Relaxed structures: PtSTe on Mo0.25W0.75Se2

In the stack, the two sheets are strained by up to about 3% to share a cell.

The stack (Mo4Pt13S13Se32Te13W12), relaxed in r2SCAN+rVV10:
87
Lattice="13.3842 0 0 -6.6921 11.591 0 0 0 23.6866" pbc="T T F"
Se 0 1.934 7.014
Se 3.346 1.932 7.018
Se 6.693 1.935 7.014
Se 10.038 1.932 7.018
Se -1.672 4.828 7.013
Se 1.671 4.828 7.013
Se 5.021 4.828 7.015
Se 8.363 4.829 7.014
Se -3.347 7.73 7.012
Se 0 7.727 7.014
Se 3.347 7.729 7.013
Se 6.692 7.727 7.018
Se -5.017 10.625 7.013
Se -1.675 10.625 7.011
Se 1.676 10.624 7.012
Se 5.017 10.624 7.014
Mo 0 0 8.667
Mo 6.695 0 8.662
W -1.667 2.902 8.666
W 1.666 2.901 8.666
W 5.027 2.901 8.667
W 8.359 2.903 8.667
Mo -3.348 5.797 8.663
W -0.001 5.786 8.662
Mo 3.345 5.793 8.666
W 6.691 5.789 8.667
W -5.014 8.699 8.664
W -1.68 8.698 8.659
W 1.68 8.696 8.662
W 5.011 8.697 8.666
W -3.345 11.584 8.664
W 3.347 11.583 8.666
Se 0 1.934 10.321
Se 3.35 1.932 10.314
Se 6.696 1.932 10.319
Se 10.038 1.932 10.315
Se -1.676 4.832 10.315
Se 1.669 4.827 10.318
Se 5.02 4.828 10.323
Se 8.363 4.832 10.321
Se -3.347 7.734 10.311
Se -0.003 7.726 10.301
Se 3.343 7.724 10.317
Se 6.691 7.729 10.315
Se -5.015 10.627 10.317
Se -1.669 10.625 10.309
Se 1.675 10.62 10.313
Se 5.018 10.622 10.32
Te 11.635 0.765 14.006
Te 1.855 1.656 14.007
Te 5.455 2.55 14.006
Te 9.06 3.439 14.006
Te -0.716 4.33 14.009
Te 2.889 5.224 14.007
Te 6.487 6.112 14.005
Te -3.294 7 14.012
Te 0.313 7.899 14.016
Te 3.915 8.791 14.008
Te 7.515 9.677 14.008
Te -2.268 10.572 14.013
Te 1.337 11.469 14.011
Pt 0.31 0.17 15.48
Pt 3.913 1.063 15.482
Pt 7.516 1.954 15.482
Pt 11.12 2.844 15.48
Pt 1.34 3.737 15.481
Pt 4.943 4.628 15.483
Pt 8.546 5.518 15.483
Pt -1.234 6.41 15.484
Pt 2.371 7.304 15.483
Pt 5.973 8.194 15.482
Pt -3.809 9.085 15.483
Pt -0.205 9.979 15.485
Pt 3.399 10.87 15.481
S 5.972 0.468 16.709
S 9.575 1.361 16.708
S -0.204 2.25 16.708
S 3.4 3.142 16.708
S 7.002 4.034 16.71
S -2.779 4.926 16.709
S 0.825 5.817 16.708
S 4.429 6.708 16.709
S 8.03 7.598 16.709
S -1.75 8.491 16.709
S 1.855 9.384 16.708
S 5.457 10.275 16.708
S -4.323 11.166 16.709
